Relaxed surfaces of Ag (P4132)

Miller indices refer to the conventional cell with roughly a = 7.0 Å. A slab's termination, or an adsorbate's site, needn't be the most stable one. Unless it was free, the lattice is the bulk crystal's, which may come from another functional.

A (210) slab (Ag80), relaxed in r2SCAN+rVV10:
80
Lattice="7.036 0 0 0 15.7331 0 0 0 27.1292" pbc="T T F"
Ag 4.937 10.361 7.45
Ag 4.905 4.145 7.639
Ag 0.492 9.03 7.841
Ag 2.168 11.229 7.823
Ag 4.336 13.137 7.914
Ag 5.58 6.823 8.352
Ag 2.92 5.828 8.494
Ag 6.514 14.753 8.714
Ag 6.028 1.91 8.835
Ag 0.349 4.631 8.811
Ag 3.159 8.585 8.807
Ag 2.756 2.849 9.033
Ag 6.736 11.913 9.022
Ag 3.898 0.097 9.057
Ag 2.038 13.542 9.517
Ag 5.721 9.196 9.834
Ag 3.883 11.209 9.926
Ag 1.306 0.555 9.964
Ag 0.889 7.215 9.968
Ag 4.959 4.129 10.397
Ag 1.377 10.079 10.491
Ag 4.939 13.6 10.638
Ag 4.357 6.914 10.933
Ag 0.5 2.894 10.991
Ag 2.207 4.966 10.982
Ag 5.674 0.582 11.324
Ag 3.2 2.264 11.818
Ag 6.134 11.335 11.836
Ag 0.39 14.088 11.801
Ag 3.067 15.211 11.755
Ag 3.869 9.502 12.144
Ag 6.718 5.561 12.167
Ag 6.63 8.39 12.201
Ag 2.658 12.313 12.157
Ag 2.108 7.221 12.716
Ag 5.719 2.892 12.954
Ag 3.919 4.868 13.032
Ag 0.895 0.935 13.108
Ag 1.353 10.076 13.295
Ag 4.947 13.587 13.459
Ag 1.429 3.719 13.67
Ag 4.871 7.231 13.835
Ag 4.413 0.638 14.021
Ag 0.401 12.439 14.097
Ag 2.201 14.414 14.175
Ag 5.626 10.085 14.414
Ag 3.112 8.916 14.928
Ag 6.176 4.993 14.972
Ag 0.35 7.804 14.986
Ag 3.2 11.745 14.962
Ag 3.908 3.219 15.328
Ag 2.616 5.971 15.293
Ag 6.718 15.043 15.311
Ag 6.585 2.096 15.374
Ag 2.156 0.991 15.805
Ag 5.725 12.341 16.147
Ag 4.018 14.413 16.139
Ag 0.839 10.392 16.196
Ag 1.421 3.707 16.491
Ag 4.895 7.227 16.639
Ag 1.441 13.177 16.732
Ag 4.824 1.019 17.165
Ag 0.365 6.098 17.203
Ag 4.407 10.091 17.161
Ag 2.203 8.11 17.296
Ag 5.556 3.764 17.612
Ag 0.38 1.476 18.072
Ag 3.218 5.393 18.108
Ag 6.274 14.457 18.096
Ag 6.677 8.722 18.322
Ag 3.867 12.676 18.318
Ag 2.51 15.396 18.295
Ag 2.996 2.554 18.415
Ag 6.438 11.478 18.635
Ag 2.062 10.483 18.778
Ag 0.818 4.169 19.215
Ag 5.686 6.078 19.306
Ag 4.01 8.276 19.288
Ag 1.387 13.162 19.49
Ag 1.419 6.945 19.679

A (221) slab (Ag100), relaxed in r2SCAN+rVV10 with the first 30 atoms held:
100
Lattice="9.9505 0 0 4.9752 14.9257 0 0 0 25.9661" pbc="T T F"
Ag 4.975 0.642 10.935
Ag 2.12 1.461 10.891
Ag 8.025 13.722 10.879
Ag 9.074 8.075 11.131
Ag 5.343 5.022 11.371
Ag 9.388 1.204 11.73
Ag 10.685 12.853 11.891
Ag 4.413 9.576 12.051
Ag 10.318 5.757 12.41
Ag 4.099 2.705 12.65
Ag 9.95 10.138 12.847
Ag 7.095 9.319 12.89
Ag 8.025 11.984 12.903
Ag 8.339 3.684 12.997
Ag 7.463 6.367 12.959
Ag 6.219 14.341 12.957
Ag 6.728 1.244 13.063
Ag 13.315 13.729 13.13
Ag 1.244 3.072 13.17
Ag 3.05 5.43 13.224
Ag 12.071 8.094 13.237
Ag 12.438 11.047 13.168
Ag 4.975 7.275 13.28
Ag 9.074 14.709 13.477
Ag 5.343 11.656 13.717
Ag 9.388 7.838 14.075
Ag 5.71 4.561 14.236
Ag 9.388 1.284 14.397
Ag 10.318 12.391 14.756
Ag 4.099 9.338 14.996
Ag 9.494 11.209 7.376
Ag 5.786 14.732 7.583
Ag 12.963 13.85 8
Ag 8.978 4.26 8.12
Ag 5.262 7.3 8.096
Ag 12.474 7.994 8.212
Ag 4.923 11.961 8.192
Ag 8.001 6.978 8.307
Ag 6.213 1.107 8.384
Ag 1.617 2.795 8.422
Ag 3.335 5.312 8.407
Ag 12.071 11.033 8.358
Ag 7.505 12.656 8.431
Ag 3.367 0.442 8.5
Ag 6.202 4.706 8.545
Ag 9.95 8.869 8.607
Ag 7.163 9.705 8.6
Ag 8.999 1.502 8.831
Ag 10.344 13.331 9.005
Ag 4.409 9.591 9.335
Ag 4.342 2.896 9.435
Ag 10.677 6.2 9.471
Ag 5.314 14.002 10.199
Ag 9.12 11.011 10.284
Ag 8.033 5.436 10.532
Ag 7.026 2.741 10.585
Ag 9.941 3.541 10.584
Ag 12.449 14.628 10.573
Ag 6.266 7.781 10.652
Ag 11.716 9.495 10.731
Ag 13.325 11.972 10.698
Ag 2.524 4.355 10.837
Ag 3.384 7.095 10.773
Ag 6.254 11.327 10.816
Ag 2.11 1.026 15.185
Ag 4.958 1.772 15.194
Ag 3.056 3.695 15.247
Ag 11.203 6.038 15.304
Ag 8.347 10.311 15.35
Ag 7.514 13.054 15.282
Ag 8.388 5.386 15.422
Ag 6.742 7.904 15.384
Ag 7.462 2.756 15.53
Ag 11.236 9.642 15.483
Ag 4.957 13.866 15.522
Ag 13.01 11.964 15.595
Ag 12.012 14.66 15.569
Ag 4.145 6.407 15.831
Ag 10.369 3.292 16.201
Ag 5.702 11.228 16.677
Ag 9.326 14.501 16.743
Ag 9.354 7.859 16.762
Ag 5.307 4.051 17.111
Ag 9.063 1.023 17.295
Ag 12.116 7.7 17.52
Ag 4.973 8.539 17.515
Ag 3.256 2.028 17.555
Ag 11.173 12.66 17.58
Ag 6.614 14.456 17.648
Ag 6.224 1.4 17.738
Ag 2.492 4.763 17.664
Ag 7.063 6.383 17.734
Ag 8.338 12.06 17.71
Ag 12.986 10.427 17.826
Ag 9.881 5.531 17.918
Ag 7.486 9.418 17.936
Ag 7.956 3.639 18.028
Ag 13.923 13.181 17.989
Ag 10.252 10.074 18.077
Ag 4.489 6.195 18.733

A (310) slab (Ag100), relaxed in r2SCAN+rVV10:
100
Lattice="7.036 0 0 0 22.2499 0 0 0 25.4184" pbc="T T F"
Ag 4.888 19.211 7.355
Ag 6.527 11.241 7.728
Ag 6.421 14.031 7.782
Ag 5.735 8.456 7.871
Ag 4.995 3.033 7.953
Ag 3.754 10.305 8.146
Ag 0.573 1.779 8.242
Ag 1.899 6.85 8.207
Ag 6.018 16.866 8.248
Ag 3.838 15.129 8.294
Ag 2.275 3.988 8.391
Ag 1.963 12.593 8.356
Ag 5.582 21.759 8.436
Ag 2.917 20.742 8.475
Ag 2.689 17.784 8.564
Ag 0.32 19.548 8.63
Ag 4.506 5.806 8.684
Ag 1.237 9.456 8.824
Ag 3.198 1.179 9.114
Ag 1.251 15.345 9.161
Ag 4.71 12.582 9.303
Ag 6.809 4.337 9.681
Ag 6.723 7.133 9.96
Ag 3.778 8.171 10.094
Ag 4.915 18.829 10.1
Ag 0.919 21.93 10.123
Ag 5.778 1.608 10.223
Ag 5.856 10.138 10.263
Ag 3.962 3.591 10.524
Ag 5.611 15.137 10.508
Ag 0.458 17.511 10.525
Ag 0.258 12.827 10.57
Ag 2.116 5.752 10.681
Ag 2.691 11.021 10.706
Ag 2.972 13.999 10.77
Ag 2.185 19.555 10.833
Ag 1.463 2.411 11.023
Ag 4.344 21.487 11.027
Ag 3.146 16.76 11.219
Ag 1.341 8.599 11.484
Ag 4.982 5.845 11.572
Ag 6.691 19.98 12.054
Ag 4.901 12.172 12.154
Ag 0.818 15.21 12.272
Ag 6.258 3.491 12.423
Ag 5.637 17.236 12.423
Ag 6.666 0.529 12.496
Ag 3.91 1.613 12.531
Ag 5.621 8.486 12.527
Ag 0.352 10.844 12.54
Ag 0.392 6.175 12.887
Ag 3.148 7.259 12.923
Ag 3.87 19.193 12.878
Ag 2.103 21.552 12.891
Ag 2.74 4.297 12.995
Ag 2.119 12.802 12.995
Ag 4.336 14.828 13.147
Ag 1.383 17.866 13.264
Ag 3.173 10.057 13.365
Ag 1.464 1.943 13.847
Ag 4.859 21.439 13.935
Ag 6.664 13.277 14.2
Ag 4.982 5.376 14.395
Ag 0.825 8.55 14.392
Ag 5.703 10.482 14.585
Ag 6.49 16.038 14.649
Ag 5.634 2.036 14.737
Ag 6.209 19.016 14.712
Ag 3.776 17.21 14.849
Ag 0.444 4.196 14.894
Ag 3.976 12.526 14.893
Ag 2.093 14.9 14.91
Ag 2.26 6.179 15.196
Ag 2.338 19.899 15.155
Ag 4.437 8.107 15.295
Ag 1.397 11.208 15.319
Ag 0.26 21.867 15.325
Ag 3.205 0.655 15.459
Ag 3.291 3.451 15.737
Ag 1.192 17.456 16.115
Ag 6.716 6.609 16.305
Ag 4.769 14.693 16.257
Ag 4.755 20.581 16.595
Ag 0.988 1.981 16.735
Ag 3.838 10.49 16.789
Ag 6.435 9.295 16.944
Ag 6.207 12.253 16.854
Ag 5.793 3.8 17.027
Ag 2.064 8.278 16.983
Ag 0.32 14.909 17.125
Ag 5.481 17.444 17.062
Ag 5.418 0.937 17.211
Ag 4.091 6.008 17.176
Ag 2.5 13.171 17.17
Ag 0.236 19.733 17.273
Ag 1.477 4.754 17.465
Ag 2.217 21.581 17.547
Ag 2.903 16.006 17.636
Ag 3.009 18.796 17.69
Ag 1.37 10.826 18.063

A (110) slab (Ag60), relaxed in r2SCAN+rVV10:
60
Lattice="7.036 0 0 0 9.9505 0 0 0 28.591" pbc="T T F"
Ag 3.925 2.453 7.554
Ag 4.87 5.01 7.554
Ag 5.514 7.759 7.609
Ag 3.281 9.654 7.609
Ag 5.916 0.576 7.862
Ag 2.879 6.887 7.862
Ag 1.445 1.58 8.512
Ag 0.314 5.883 8.512
Ag 0.88 8.707 8.773
Ag 6.229 3.21 9.218
Ag 2.566 4.253 9.218
Ag 4.398 8.707 9.959
Ag 3.893 1.627 10.201
Ag 4.902 5.836 10.201
Ag 6.606 0.57 10.491
Ag 2.189 6.893 10.491
Ag 1.346 2.486 11.14
Ag 0.413 4.977 11.14
Ag 6.704 7.832 11.451
Ag 2.091 9.581 11.451
Ag 5.639 2.868 12.131
Ag 3.156 4.595 12.131
Ag 4.902 0.006 12.493
Ag 3.893 7.457 12.493
Ag 3.13 1.926 13.048
Ag 5.665 5.537 13.048
Ag 0.358 0.892 13.414
Ag 1.401 6.57 13.414
Ag 0.88 3.731 13.794
Ag 6.157 8.188 14.295
Ag 2.639 9.225 14.295
Ag 4.398 3.731 14.797
Ag 4.919 0.892 15.177
Ag 3.876 6.57 15.177
Ag 2.147 1.926 15.543
Ag 6.648 5.537 15.543
Ag 0.375 0.006 16.098
Ag 1.384 7.457 16.098
Ag 6.674 2.868 16.46
Ag 2.121 4.595 16.46
Ag 5.609 7.832 17.14
Ag 3.186 9.581 17.14
Ag 3.931 2.486 17.451
Ag 4.864 4.977 17.451
Ag 5.707 0.57 18.1
Ag 3.088 6.893 18.1
Ag 1.384 1.627 18.39
Ag 0.375 5.836 18.39
Ag 0.88 8.707 18.632
Ag 6.084 3.21 19.373
Ag 2.711 4.253 19.373
Ag 4.398 8.707 19.818
Ag 3.833 1.58 20.079
Ag 4.963 5.883 20.079
Ag 6.397 0.576 20.729
Ag 2.398 6.887 20.729
Ag 1.352 2.453 21.036
Ag 0.407 5.01 21.036
Ag 6.799 7.759 20.982
Ag 1.996 9.654 20.982

A (221) slab (Ag100), relaxed in r2SCAN+rVV10 with the first 36 atoms held:
100
Lattice="9.9505 0 0 4.9752 14.9257 0 0 0 25.7678" pbc="T T F"
Ag 2.488 1.392 10.774
Ag 11.194 9.366 10.772
Ag 8.339 13.635 10.812
Ag 8.339 8.754 10.945
Ag 6.728 11.194 10.879
Ag 8.025 0.454 11.039
Ag 7.463 6.071 10.983
Ag 11.194 13.022 10.985
Ag 9.95 2.3 11.095
Ag 7.095 3.119 11.052
Ag 4.099 9.734 11.292
Ag 10.318 6.681 11.532
Ag 4.413 2.862 11.891
Ag 5.71 14.511 12.051
Ag 9.388 11.234 12.212
Ag 5.343 7.416 12.571
Ag 9.074 4.363 12.811
Ag 4.975 11.796 13.007
Ag 6.219 1.074 13.118
Ag 12.438 8.025 13.12
Ag 12.071 10.977 13.051
Ag 13 13.642 13.063
Ag 1.753 2.902 13.224
Ag 3.364 5.343 13.157
Ag 3.364 0.462 13.291
Ag 6.219 4.73 13.33
Ag 7.463 12.705 13.328
Ag 8.025 7.088 13.385
Ag 9.95 8.934 13.441
Ag 7.095 9.753 13.397
Ag 9.074 1.441 13.637
Ag 10.318 13.315 13.877
Ag 4.413 9.496 14.236
Ag 10.685 6.219 14.397
Ag 4.413 2.942 14.557
Ag 5.343 14.049 14.916
Ag 9.203 4.541 7.185
Ag 4.508 12.882 7.554
Ag 5.811 1.5 7.733
Ag 3.019 0.609 8.203
Ag 10.206 8.903 8.239
Ag 4.01 5.914 8.258
Ag 7.482 9.627 8.39
Ag 9.902 13.624 8.352
Ag 1.234 2.847 8.497
Ag 6.615 4.455 8.527
Ag 8.276 6.914 8.482
Ag 2.999 8.626 8.454
Ag 7.093 12.692 8.491
Ag 8.384 2.154 8.61
Ag 11.168 6.265 8.586
Ag 12.481 14.352 8.591
Ag 4.956 10.526 8.763
Ag 12.128 11.366 8.789
Ag 4.03 3.17 8.987
Ag 0.398 0.092 9.168
Ag 9.382 11.233 9.485
Ag 5.671 7.856 9.612
Ag 9.352 4.594 9.841
Ag 5.313 0.758 10.341
Ag 14.076 12.677 10.449
Ag 4.968 5.195 10.726
Ag 3.026 7.077 10.667
Ag 2.092 4.391 10.765
Ag 9.088 10.986 15.205
Ag 7.093 2.694 15.341
Ag 9.92 3.429 15.353
Ag 8.032 5.379 15.435
Ag 6.227 7.68 15.45
Ag 13.315 11.973 15.513
Ag 12.499 14.719 15.451
Ag 3.427 7.027 15.58
Ag 11.689 9.587 15.555
Ag 6.238 11.33 15.613
Ag 4.965 0.599 15.683
Ag 2.049 1.396 15.742
Ag 2.483 4.403 15.679
Ag 8.035 13.633 15.747
Ag 9.144 8.061 15.97
Ag 5.429 4.93 16.386
Ag 10.658 12.871 16.83
Ag 9.319 1.249 16.945
Ag 4.323 9.496 16.922
Ag 10.312 5.743 17.249
Ag 4.078 2.676 17.453
Ag 7.089 9.402 17.561
Ag 8.227 3.743 17.714
Ag 6.187 14.294 17.727
Ag 6.611 1.219 17.807
Ag 11.964 8.006 17.834
Ag 9.885 10.011 17.759
Ag 1.244 3.1 17.897
Ag 7.667 6.6 17.855
Ag 8.026 12.05 17.948
Ag 13.284 13.712 17.881
Ag 5.015 7.181 18.045
Ag 3.031 5.327 18.146
Ag 12.389 11.054 18.07
Ag 8.94 14.83 18.141
Ag 5.246 11.721 18.202

A (311) slab (Ag100), relaxed in r2SCAN+rVV10 with the first 37 atoms held:
100
Lattice="9.9505 0 0 4.9752 16.501 0 0 0 24.8111" pbc="T T F"
Ag 4.413 7.67 10.477
Ag 8.025 15.92 10.477
Ag 9.074 5.429 10.695
Ag 12.071 9.554 10.695
Ag 11.194 12.461 10.695
Ag 7.463 2.928 10.767
Ag 5.343 15.112 10.816
Ag 8.339 13.015 11.009
Ag 4.975 10.162 11.247
Ag 11.703 6.75 11.443
Ag 4.975 3.339 11.639
Ag 8.339 0.486 11.877
Ag 7.463 10.572 12.119
Ag 10.318 14.89 12.069
Ag 1.244 1.04 12.19
Ag 2.12 3.946 12.19
Ag 9.074 8.072 12.19
Ag 4.413 5.831 12.409
Ag 13 14.081 12.409
Ag 5.71 12.751 12.504
Ag 9.388 3.17 12.598
Ag 13 11.42 12.598
Ag 4.099 0.929 12.817
Ag 7.095 5.054 12.817
Ag 6.219 7.961 12.817
Ag 10.318 10.611 12.938
Ag 7.463 14.929 12.889
Ag 3.364 8.515 13.13
Ag 9.95 5.661 13.368
Ag 6.728 2.25 13.564
Ag 4.975 15.34 13.76
Ag 8.339 12.486 13.998
Ag 2.488 6.072 14.24
Ag 5.343 10.39 14.191
Ag 4.099 3.571 14.312
Ag 11.194 13.04 14.312
Ag 12.071 15.947 14.312
Ag 4.978 12.377 7.452
Ag 11.592 16.027 7.573
Ag 8.272 9.379 7.817
Ag 2.422 3.064 7.859
Ag 5.585 7.834 7.992
Ag 12.091 12.911 8.021
Ag 14.292 14.985 8.027
Ag 4.029 0.6 8.072
Ag 8.066 6.551 8.144
Ag 11.171 10.171 8.088
Ag 9.115 12.094 8.128
Ag 8.237 3.831 8.335
Ag 2.648 7.567 8.417
Ag 10.797 5.316 8.502
Ag 3.99 10.079 8.598
Ag 1.226 0.485 8.672
Ag 6.974 14.037 8.65
Ag 5.371 3.058 8.755
Ag 8.44 1.025 9.008
Ag 9.857 14.512 9.056
Ag 6.691 11.236 9.33
Ag 10.066 7.852 9.459
Ag 3.4 5.027 9.708
Ag 10.352 2.901 9.965
Ag 6.227 5.51 10.006
Ag 12.413 15.025 9.996
Ag 4.124 12.607 10.084
Ag 7.174 8.384 10.181
Ag 3.05 2.112 10.275
Ag 9.378 10.374 10.262
Ag 5.726 0.714 10.389
Ag 8.113 9.633 14.531
Ag 9.325 1.338 14.558
Ag 10.717 8.293 14.617
Ag 8.015 6.913 14.708
Ag 9.383 15.146 14.735
Ag 2.178 0.628 14.818
Ag 4.156 12.894 14.913
Ag 1.238 3.477 14.989
Ag 5.355 6.116 15.048
Ag 12.408 10.48 15.061
Ag 8.354 3.982 15.298
Ag 5.075 1.172 15.543
Ag 6.722 14.266 15.658
Ag 3.415 8.032 16
Ag 9.949 10.951 16.041
Ag 10.325 5.934 16.225
Ag 6.187 8.536 16.273
Ag 7.061 11.463 16.387
Ag 13.918 15.421 16.417
Ag 5.798 3.702 16.523
Ag 7.596 1.456 16.631
Ag 3.245 5.184 16.673
Ag 3.073 2.46 16.867
Ag 8.97 8.391 16.89
Ag 4.418 10.596 16.902
Ag 12.163 12.756 16.931
Ag 9.165 13.409 16.851
Ag 11.138 15.419 16.948
Ag 0.599 1.163 17.017
Ag 7.384 5.948 17.127
Ag 8.252 16.128 17.183
Ag 5.058 13.167 17.559

A (211) slab (Ag80), relaxed in r2SCAN+rVV10:
80
Lattice="9.9505 0 0 0 12.1868 0 0 0 25.7262" pbc="T T F"
Ag 8.253 10.653 7.336
Ag 9.009 1.225 7.432
Ag 1.04 11.313 7.494
Ag 5.524 9.646 7.778
Ag 7.814 8.049 8.079
Ag 9.934 3.71 8.161
Ag 2.575 8.954 8.204
Ag 3.7 11.681 8.17
Ag 6.459 0.207 8.427
Ag 2.608 4.376 8.399
Ag 0.726 6.69 8.48
Ag 7.995 5.488 8.737
Ag 1.666 1.546 8.885
Ag 4.387 2.109 8.984
Ag 7.269 2.761 9.047
Ag 0.021 9.303 9.214
Ag 5.288 4.736 9.355
Ag 9.304 11.956 9.675
Ag 3.246 6.655 9.981
Ag 7.13 10.007 10.009
Ag 6.138 7.253 10.24
Ag 4.288 9.359 10.25
Ag 1.939 11.138 10.258
Ag 9.546 2.437 10.642
Ag 0.58 5.017 10.643
Ag 4.925 11.963 10.701
Ag 8.944 7.319 10.847
Ag 3.071 3.879 11.019
Ag 7.549 4.672 11.263
Ag 5.663 2.606 11.447
Ag 1.678 8.529 11.389
Ag 7.447 0.395 11.48
Ag 2.855 1.272 11.583
Ag 9.058 10.015 11.98
Ag 5.031 5.363 12.192
Ag 0.306 0.358 12.321
Ag 4.354 7.929 12.539
Ag 2.17 5.995 12.749
Ag 6.15 10.09 12.687
Ag 3.214 10.646 12.651
Ag 1.174 3.113 13.04
Ag 7.146 7.207 12.977
Ag 8.189 2.557 13.075
Ag 9.329 5.273 13.187
Ag 5.281 0.658 13.405
Ag 0.056 7.839 13.534
Ag 4.083 3.187 13.746
Ag 7.83 11.93 14.143
Ag 2.472 0.621 14.246
Ag 6.653 4.673 14.337
Ag 0.688 10.597 14.279
Ag 2.574 8.53 14.463
Ag 8.046 9.323 14.707
Ag 3.969 5.883 14.879
Ag 9.9 1.239 15.025
Ag 5.555 8.186 15.084
Ag 4.571 10.766 15.084
Ag 6.914 2.065 15.468
Ag 9.263 3.843 15.476
Ag 1.163 5.949 15.486
Ag 2.154 3.195 15.717
Ag 8.221 6.548 15.745
Ag 4.329 1.246 16.051
Ag 0.313 8.466 16.371
Ag 4.996 3.899 16.512
Ag 2.294 10.441 16.679
Ag 9.363 11.093 16.742
Ag 6.642 11.657 16.841
Ag 3.02 7.715 16.989
Ag 5.701 6.513 17.246
Ag 1.483 0.808 17.3
Ag 7.583 8.827 17.327
Ag 7.55 4.248 17.522
Ag 8.675 1.521 17.556
Ag 2.839 5.153 17.647
Ag 4.959 9.492 17.565
Ag 0.548 3.556 17.948
Ag 6.016 1.889 18.232
Ag 4.034 11.977 18.294
Ag 3.278 2.549 18.39

A (210) slab (Ag80), relaxed in r2SCAN+rVV10:
80
Lattice="7.036 0 0 0 15.7331 0 0 0 27.4928" pbc="T T F"
Ag 1.203 0.43 7.427
Ag 4.876 4.106 7.611
Ag 0.415 2.947 8.033
Ag 2.173 5.006 7.966
Ag 4.329 6.862 8.095
Ag 5.697 0.501 8.605
Ag 3.254 14.979 8.734
Ag 3.15 2.179 8.813
Ag 6.493 8.457 8.91
Ag 0.415 13.977 8.97
Ag 5.923 11.389 9.07
Ag 6.717 5.607 9.203
Ag 3.874 9.491 9.244
Ag 2.852 12.198 9.299
Ag 2.015 7.242 9.713
Ag 5.64 2.905 10.018
Ag 3.838 4.907 10.094
Ag 1.28 9.985 10.144
Ag 0.98 0.925 10.196
Ag 5.02 13.635 10.493
Ag 1.375 3.767 10.662
Ag 4.922 7.284 10.83
Ag 4.325 0.626 11.099
Ag 0.487 12.321 11.166
Ag 2.227 14.36 11.183
Ag 5.656 10.006 11.525
Ag 3.05 8.916 11.935
Ag 6.122 5.027 12.017
Ag 0.376 7.787 11.984
Ag 3.21 11.707 12.052
Ag 3.861 3.222 12.342
Ag 2.658 6.006 12.348
Ag 6.732 15.004 12.341
Ag 6.627 2.093 12.353
Ag 2.11 0.923 12.901
Ag 5.724 12.34 13.137
Ag 3.933 14.317 13.231
Ag 0.888 10.373 13.282
Ag 1.347 3.765 13.487
Ag 4.946 7.296 13.644
Ag 1.428 13.157 13.849
Ag 4.865 0.955 14.005
Ag 4.406 10.08 14.211
Ag 0.415 6.136 14.262
Ag 2.206 8.113 14.356
Ag 5.628 3.797 14.592
Ag 3.109 2.627 15.14
Ag 6.176 14.447 15.145
Ag 0.343 1.498 15.151
Ag 3.214 5.449 15.151
Ag 6.728 8.746 15.441
Ag 3.895 12.666 15.509
Ag 2.604 15.426 15.476
Ag 6.568 11.537 15.557
Ag 2.138 10.447 15.967
Ag 5.745 6.093 16.309
Ag 4.005 8.132 16.326
Ag 0.807 4.094 16.394
Ag 1.404 13.169 16.663
Ag 4.893 0.953 16.83
Ag 1.502 6.818 17
Ag 4.498 3.795 17.297
Ag 4.798 10.468 17.349
Ag 0.32 15.546 17.399
Ag 2.122 1.815 17.475
Ag 5.533 13.211 17.779
Ag 6.37 8.255 18.194
Ag 0.356 10.962 18.249
Ag 3.199 14.846 18.29
Ag 2.405 9.064 18.423
Ag 3.933 6.476 18.523
Ag 2.975 11.996 18.583
Ag 6.668 2.541 18.68
Ag 6.772 5.474 18.759
Ag 2.179 4.219 18.888
Ag 0.811 13.591 19.398
Ag 3.934 1.773 19.46
Ag 5.691 15.447 19.527
Ag 1.358 0.614 19.882
Ag 4.721 4.289 20.066

A (111) slab (Ag60), relaxed in r2SCAN+rVV10 with the first 20 atoms held:
60
Lattice="9.9505 0 0 4.9752 8.6174 0 0 0 25.9869" pbc="T T F"
Ag 1.753 0 11.262
Ag 9.074 1.518 11.262
Ag 4.099 7.099 11.262
Ag 6.219 1.73 11.862
Ag 3.364 2.366 11.862
Ag 5.343 4.521 11.862
Ag 8.025 3.984 12.556
Ag 12.438 4.958 12.556
Ag 9.388 8.293 12.556
Ag 9.95 5.745 13.112
Ag 10.685 2.872 13.293
Ag 7.095 6.545 13.293
Ag 12.071 7.817 13.293
Ag 0 0 13.474
Ag 2.488 0.787 14.031
Ag 8.025 1.761 14.031
Ag 4.413 6.07 14.031
Ag 5.343 1.224 14.725
Ag 3.364 3.378 14.725
Ag 6.219 4.015 14.725
Ag 4.373 1.32 7.385
Ag 6.621 3.127 7.385
Ag 3.931 4.17 7.385
Ag 11.146 4.656 7.95
Ag 8.409 5.254 7.95
Ag 10.296 7.325 7.95
Ag 9.344 2.552 8.27
Ag 13.019 6.816 8.27
Ag 7.488 7.867 8.27
Ag 0 0 9.042
Ag 7.112 0.772 9.131
Ag 2.088 2.072 9.131
Ag 5.726 5.773 9.131
Ag 4.975 2.872 9.578
Ag 4.339 0.299 9.986
Ag 7.522 3.608 9.986
Ag 3.065 4.71 9.986
Ag 10.324 4.059 10.673
Ag 8.304 6.264 10.673
Ag 11.223 6.912 10.673
Ag 9.054 4.23 15.324
Ag 11.71 5.726 15.324
Ag 9.087 7.278 15.324
Ag 10.318 1.673 15.872
Ag 6.24 7.462 15.872
Ag 13.293 8.1 15.872
Ag 3.192 1.169 16.608
Ag 7.342 2.18 16.608
Ag 4.392 5.268 16.608
Ag 12.028 3.686 17.347
Ag 7.128 4.975 17.347
Ag 10.695 8.574 17.347
Ag 9.95 5.745 17.534
Ag 4.975 2.872 17.658
Ag 9.354 3.17 18.133
Ag 12.479 6.516 18.133
Ag 8.018 7.549 18.133
Ag 8.414 0.503 18.492
Ag 1.204 1.079 18.492
Ag 5.308 7.035 18.492

A (311) slab (Ag100), relaxed in r2SCAN+rVV10 with the first 35 atoms held:
100
Lattice="9.9505 0 0 4.9752 16.501 0 0 0 24.7692" pbc="T T F"
Ag 9.388 7.331 10.484
Ag 8.025 15.581 10.484
Ag 10.685 14.251 10.578
Ag 4.413 4.67 10.673
Ag 8.025 12.92 10.673
Ag 9.074 2.429 10.892
Ag 2.12 6.554 10.892
Ag 11.194 9.461 10.892
Ag 5.343 12.111 11.012
Ag 12.438 16.429 10.963
Ag 8.339 10.015 11.205
Ag 4.975 7.161 11.443
Ag 1.753 3.75 11.639
Ag 4.975 0.339 11.835
Ag 13.315 13.987 12.073
Ag 7.463 7.572 12.315
Ag 10.318 11.89 12.266
Ag 2.12 0.946 12.386
Ag 9.074 5.072 12.386
Ag 6.219 14.54 12.386
Ag 4.413 2.831 12.605
Ag 13 11.081 12.605
Ag 5.71 9.751 12.7
Ag 9.388 0.17 12.794
Ag 3.05 8.42 12.794
Ag 7.095 2.054 13.013
Ag 6.219 4.961 13.013
Ag 9.074 14.43 13.013
Ag 10.318 7.611 13.134
Ag 7.463 11.929 13.085
Ag 3.364 5.515 13.326
Ag 9.95 2.661 13.564
Ag 11.703 15.751 13.76
Ag 4.975 12.34 13.957
Ag 8.339 9.486 14.195
Ag 5.067 15.986 7.404
Ag 4.987 9.373 7.647
Ag 11.613 12.964 7.726
Ag 2.661 0.118 8.015
Ag 8.284 6.397 8.018
Ag 5.576 4.891 8.184
Ag 12.098 9.905 8.225
Ag 4.339 11.979 8.214
Ag 8.044 3.605 8.31
Ag 11.162 7.154 8.287
Ag 9.041 14.091 8.258
Ag 9.127 9.092 8.369
Ag 8.062 0.923 8.54
Ag 0.804 2.235 8.596
Ag 2.649 4.54 8.606
Ag 3.966 7.094 8.8
Ag 6.23 13.932 8.846
Ag 6.972 11.024 8.858
Ag 5.354 0.089 8.961
Ag 13.381 14.528 9.169
Ag 9.862 11.521 9.258
Ag 6.69 8.227 9.528
Ag 10.077 4.808 9.638
Ag 3.369 2.042 9.934
Ag 6.221 2.532 10.208
Ag 12.409 12.043 10.194
Ag 5.371 16.394 10.188
Ag 4.13 9.615 10.279
Ag 7.175 5.382 10.379
Ag 5.335 7.359 14.374
Ag 11.153 10.032 14.413
Ag 12.024 12.979 14.449
Ag 4.023 0.524 14.485
Ag 2.489 3.043 14.481
Ag 8.115 6.596 14.708
Ag 10.724 5.283 14.82
Ag 14.294 14.836 14.753
Ag 8.003 3.891 14.913
Ag 9.363 12.14 14.934
Ag 7.153 14.126 14.999
Ag 4.21 9.864 15.146
Ag 1.21 0.471 15.183
Ag 5.336 3.122 15.241
Ag 2.454 7.489 15.259
Ag 8.338 0.976 15.497
Ag 10.022 14.674 15.74
Ag 6.641 11.232 15.899
Ag 3.419 5.049 16.197
Ag 9.932 7.932 16.217
Ag 10.31 2.92 16.428
Ag 6.169 5.568 16.487
Ag 7.055 8.46 16.497
Ag 3.901 12.283 16.569
Ag 5.78 0.689 16.674
Ag 12.562 14.91 16.813
Ag 3.264 2.163 16.898
Ag 12.088 9.781 17.018
Ag 9.141 10.395 17.021
Ag 8.957 5.374 17.085
Ag 4.433 7.747 17.056
Ag 11.104 12.428 17.135
Ag 7.99 15.938 17.068
Ag 5.562 14.487 17.198
Ag 7.331 2.95 17.326
Ag 8.235 13.108 17.368
